Relaxed surfaces of Ti2GaC (P63/mmc)

Miller indices refer to the conventional cell with roughly a = 3.1 Å, c = 13.3 Å. A slab's termination, or an adsorbate's site, needn't be the most stable one. Unless it was free, the lattice is the bulk crystal's, which may come from another functional.

A (0001) slab with N added as an adsorbate (C6Ga6NTi12), relaxed in RPBE with the first 15 atoms held:
25
Lattice="0 5.3693 0 -4.6499 2.6846 0 0 0 26.0231" pbc="T T F"
Ga -3.1 1.79 6.121
Ga 0 1.79 6.121
Ga -1.55 4.474 6.121
Ti -1.55 0.895 8.332
Ti -3.1 3.58 8.332
Ti 0 3.58 8.332
C 0 0 9.493
C -1.55 2.685 9.493
C -3.1 5.369 9.493
Ti -3.1 1.79 10.638
Ti 0 1.79 10.638
Ti -1.55 4.474 10.638
Ga -1.55 0.895 12.885
Ga -3.1 3.58 12.885
Ga 0 3.58 12.885
Ti -3.099 1.789 15.041
Ti -4.649 4.474 15.144
Ti -1.549 4.474 15.144
C -4.643 2.681 16.272
C -1.554 2.681 16.273
C -3.099 5.375 16.273
Ti -1.685 0.973 17.458
Ti -3.099 3.421 17.458
Ti -4.512 6.342 17.458
N -3.099 1.789 18.545

A (0001) slab with N added as an adsorbate (C6Ga6NTi12), relaxed in RPBE with the first 15 atoms held:
25
Lattice="0 5.3693 0 -4.6499 2.6846 0 0 0 26.0231" pbc="T T F"
Ga -3.1 1.79 6.121
Ga 0 1.79 6.121
Ga -1.55 4.474 6.121
Ti -1.55 0.895 8.332
Ti -3.1 3.58 8.332
Ti 0 3.58 8.332
C 0 0 9.493
C -1.55 2.685 9.493
C -3.1 5.369 9.493
Ti -3.1 1.79 10.638
Ti 0 1.79 10.638
Ti -1.55 4.474 10.638
Ga -1.55 0.895 12.885
Ga -3.1 3.58 12.885
Ga 0 3.58 12.885
Ti -3.057 1.765 15.136
Ti 0 1.839 15.136
Ti -1.593 4.45 15.136
C 0 0 16.071
C -1.55 2.685 16.375
C -3.1 5.369 16.375
Ti -1.425 0.823 17.429
Ti -3.225 3.507 17.429
Ti 0 3.724 17.429
N 0 0 18.556

A (0001) slab with H added as an adsorbate (C6Ga6HTi12), relaxed in r2SCAN with the first 15 atoms held:
25
Lattice="0 5.3142 0 -4.6023 2.6571 0 0 0 25.8594" pbc="T T F"
Ga -1.534 0.886 6.138
Ga -3.068 3.543 6.138
Ga 0 3.543 6.138
Ti -3.068 1.771 8.28
Ti 0 1.771 8.28
Ti -1.534 4.429 8.28
C 0 0 9.439
C -1.534 2.657 9.439
C -3.068 5.314 9.439
Ti -1.534 0.886 10.581
Ti -3.068 3.543 10.581
Ti 0 3.543 10.581
Ga -3.068 1.771 12.778
Ga 0 1.771 12.778
Ga -1.534 4.429 12.778
Ti -1.534 0.885 14.944
Ti -3.068 3.543 14.967
Ti 0 3.542 14.967
C -4.601 2.656 16.122
C -1.534 2.658 16.122
C -3.068 5.314 16.122
Ti -3.028 1.748 17.235
Ti -0.04 1.748 17.235
Ti -1.534 4.475 17.235
H -1.534 0.886 18.235

A (0001) slab with H added as an adsorbate (C6Ga6HTi12), relaxed in r2SCAN with the first 15 atoms held:
25
Lattice="0 5.3142 0 -4.6023 2.6571 0 0 0 25.8594" pbc="T T F"
Ga -1.534 0.886 6.138
Ga -3.068 3.543 6.138
Ga 0 3.543 6.138
Ti -3.068 1.771 8.28
Ti 0 1.771 8.28
Ti -1.534 4.429 8.28
C 0 0 9.439
C -1.534 2.657 9.439
C -3.068 5.314 9.439
Ti -1.534 0.886 10.581
Ti -3.068 3.543 10.581
Ti 0 3.543 10.581
Ga -3.068 1.771 12.778
Ga 0 1.771 12.778
Ga -1.534 4.429 12.778
Ti -1.559 0.9 14.971
Ti 0 3.514 14.971
Ti -3.043 3.557 14.971
C 0 0 16.016
C -1.534 2.657 16.174
C -3.068 5.314 16.174
Ti 0 1.696 17.25
Ti -3.133 1.809 17.25
Ti -1.469 4.466 17.25
H 0 0 18.402

A (0001) slab with OH added as an adsorbate (C6Ga6HOTi12), relaxed in r2SCAN with the first 15 atoms held:
26
Lattice="0 5.3142 0 -4.6023 2.6571 0 0 0 25.8594" pbc="T T F"
Ga -1.534 0.886 6.138
Ga -3.068 3.543 6.138
Ga 0 3.543 6.138
Ti -3.068 1.771 8.28
Ti 0 1.771 8.28
Ti -1.534 4.429 8.28
C 0 0 9.439
C -1.534 2.657 9.439
C -3.068 5.314 9.439
Ti -1.534 0.886 10.581
Ti -3.068 3.543 10.581
Ti 0 3.543 10.581
Ga -3.068 1.771 12.778
Ga 0 1.771 12.778
Ga -1.534 4.429 12.778
Ti -1.534 0.886 14.929
Ti -3.068 3.543 14.961
Ti 0 3.543 14.962
C -0.004 0.002 16.115
C -1.534 2.653 16.115
C -3.064 5.317 16.115
Ti -3.014 1.741 17.244
Ti -0.053 1.74 17.244
Ti -1.535 4.49 17.244
O -1.534 0.886 18.504
H -1.534 0.886 19.463

A (0001) slab with OH added as an adsorbate (C6Ga6HOTi12), relaxed in r2SCAN with the first 15 atoms held:
26
Lattice="0 5.3142 0 -4.6023 2.6571 0 0 0 25.8594" pbc="T T F"
Ga -1.534 0.886 6.138
Ga -3.068 3.543 6.138
Ga 0 3.543 6.138
Ti -3.068 1.771 8.28
Ti 0 1.771 8.28
Ti -1.534 4.429 8.28
C 0 0 9.439
C -1.534 2.657 9.439
C -3.068 5.314 9.439
Ti -1.534 0.886 10.581
Ti -3.068 3.543 10.581
Ti 0 3.543 10.581
Ga -3.068 1.771 12.778
Ga 0 1.771 12.778
Ga -1.534 4.429 12.778
Ti -1.568 0.905 14.969
Ti 0 3.504 14.97
Ti -3.034 3.562 14.969
C 0 5.314 16.009
C -1.532 2.658 16.165
C -3.07 5.315 16.165
Ti 0 1.693 17.245
Ti -3.13 1.81 17.245
Ti -1.472 4.466 17.245
O 0 5.298 18.553
H 0 5.297 19.514

A (0001) slab with H added as an adsorbate (C8Ga8HTi16), relaxed in r2SCAN with the first 16 atoms held:
33
Lattice="6.1363 0 0 -3.0682 5.3142 0 0 0 25.8594" pbc="T T F"
Ga 1.534 0.886 6.138
Ga 4.602 0.886 6.138
Ga 0 3.543 6.138
Ga 3.068 3.543 6.138
Ti 0 1.771 8.28
Ti 3.068 1.771 8.28
Ti -1.534 4.429 8.28
Ti 1.534 4.429 8.28
C 0 0 9.439
C 3.068 0 9.439
C -1.534 2.657 9.439
C 1.534 2.657 9.439
Ti 1.534 0.886 10.581
Ti 4.602 0.886 10.581
Ti 0 3.543 10.581
Ti 3.068 3.543 10.581
Ga -0.004 1.771 12.782
Ga 3.068 1.772 12.782
Ga -1.536 4.425 12.782
Ga 1.532 4.428 12.785
Ti 1.53 0.883 14.967
Ti 4.599 0.895 14.976
Ti -0.014 3.535 14.976
Ti 3.075 3.535 14.976
C 1.53 2.66 16.129
C 0 5.31 16.129
C 3.06 5.309 16.129
C 4.598 2.655 16.156
Ti 1.53 4.426 17.233
Ti 0.019 1.756 17.26
Ti 3.041 1.756 17.26
Ti -1.538 4.453 17.26
H 1.53 0.883 18.247

A (0001) slab with H added as an adsorbate (C8Ga8HTi16), relaxed in r2SCAN with the first 16 atoms held:
33
Lattice="6.1363 0 0 -3.0682 5.3142 0 0 0 25.8594" pbc="T T F"
Ga 1.534 0.886 6.138
Ga 4.602 0.886 6.138
Ga 0 3.543 6.138
Ga 3.068 3.543 6.138
Ti 0 1.771 8.28
Ti 3.068 1.771 8.28
Ti -1.534 4.429 8.28
Ti 1.534 4.429 8.28
C 0 0 9.439
C 3.068 0 9.439
C -1.534 2.657 9.439
C 1.534 2.657 9.439
Ti 1.534 0.886 10.581
Ti 4.602 0.886 10.581
Ti 0 3.543 10.581
Ti 3.068 3.543 10.581
Ga 0 1.789 12.784
Ga 3.068 1.771 12.768
Ga -1.519 4.42 12.784
Ga 1.519 4.42 12.784
Ti 1.551 0.896 14.963
Ti 4.585 0.896 14.963
Ti 0 3.543 14.997
Ti 3.068 3.523 14.963
C 0 0 16.014
C -1.528 2.661 16.17
C 1.528 2.661 16.17
C 0 5.307 16.17
Ti 0 1.693 17.249
Ti -1.602 4.467 17.249
Ti 1.602 4.467 17.249
Ti 3.068 1.771 17.261
H 0 0 18.403

A (0001) slab with OH added as an adsorbate (C8Ga8HOTi16), relaxed in r2SCAN with the first 16 atoms held:
34
Lattice="6.1363 0 0 -3.0682 5.3142 0 0 0 25.8594" pbc="T T F"
Ga 1.534 0.886 6.138
Ga 4.602 0.886 6.138
Ga 0 3.543 6.138
Ga 3.068 3.543 6.138
Ti 0 1.771 8.28
Ti 3.068 1.771 8.28
Ti -1.534 4.429 8.28
Ti 1.534 4.429 8.28
C 0 0 9.439
C 3.068 0 9.439
C -1.534 2.657 9.439
C 1.534 2.657 9.439
Ti 1.534 0.886 10.581
Ti 4.602 0.886 10.581
Ti 0 3.543 10.581
Ti 3.068 3.543 10.581
Ga -0.009 1.775 12.779
Ga 3.077 1.775 12.779
Ga -1.534 4.417 12.779
Ga 1.534 4.427 12.785
Ti 1.534 0.883 14.957
Ti 4.602 0.901 14.973
Ti -0.015 3.531 14.973
Ti 3.084 3.531 14.973
C 1.534 2.651 16.118
C -3.066 5.313 16.119
C -0.003 5.313 16.119
C 4.602 2.654 16.155
Ti 1.534 4.425 17.206
Ti 0.026 1.754 17.279
Ti 3.041 1.753 17.279
Ti -1.534 4.456 17.28
O 1.535 0.882 18.521
H 1.535 0.884 19.481

A (0001) slab with OH added as an adsorbate (C8Ga8HOTi16), relaxed in r2SCAN with the first 16 atoms held:
34
Lattice="6.1363 0 0 -3.0682 5.3142 0 0 0 25.8594" pbc="T T F"
Ga 1.534 0.886 6.138
Ga 4.602 0.886 6.138
Ga 0 3.543 6.138
Ga 3.068 3.543 6.138
Ti 0 1.771 8.28
Ti 3.068 1.771 8.28
Ti -1.534 4.429 8.28
Ti 1.534 4.429 8.28
C 0 0 9.439
C 3.068 0 9.439
C -1.534 2.657 9.439
C 1.534 2.657 9.439
Ti 1.534 0.886 10.581
Ti 4.602 0.886 10.581
Ti 0 3.543 10.581
Ti 3.068 3.543 10.581
Ga 0 1.8 12.782
Ga 3.069 1.771 12.763
Ga -1.508 4.412 12.783
Ga 1.509 4.413 12.783
Ti 1.543 0.888 14.957
Ti 4.595 0.888 14.958
Ti 0.001 3.54 15.021
Ti 3.069 3.531 14.959
C -3.067 5.312 16.021
C 3.069 0.007 16.143
C 1.543 2.65 16.146
C 4.595 2.65 16.148
Ti 3.068 1.766 17.206
Ti 0.002 1.723 17.276
Ti 1.573 4.45 17.275
Ti -1.572 4.451 17.276
O 3.066 5.305 18.56
H 3.066 5.304 19.522
